Relaxed crystal structures

Ni3Sb2S2 (C2/m), relaxed in r2SCAN:
{"group": "C2/m", "cell": {"a": 10.922, "b": 7.88, "c": 7.957, "beta": 134.81}, "sites": [["Sb", "4i", 0.0103, 0, 0.2614], ["Sb", "4i", 0.5123, 0, 0.3075], ["Ni", "4f", 0.25, 0.25, 0.5], ["Ni", "4i", 0.2182, 0, 0.1945], ["Ni", "4h", 0, 0.2155, 0.5], ["S", "8j", 0.2202, 0.2773, 0.2005]]}

Ni3InGeS2 (R-3m), relaxed in r2SCAN:
{"group": "R-3m", "cell": {"a": 5.218, "c": 13.37}, "sites": [["Ni", "9d", 0.5, 0, 0.5], ["In", "3a", 0, 0, 0], ["Ge", "3b", 0, 0, 0.5], ["S", "6c", 0, 0, 0.2832]]}
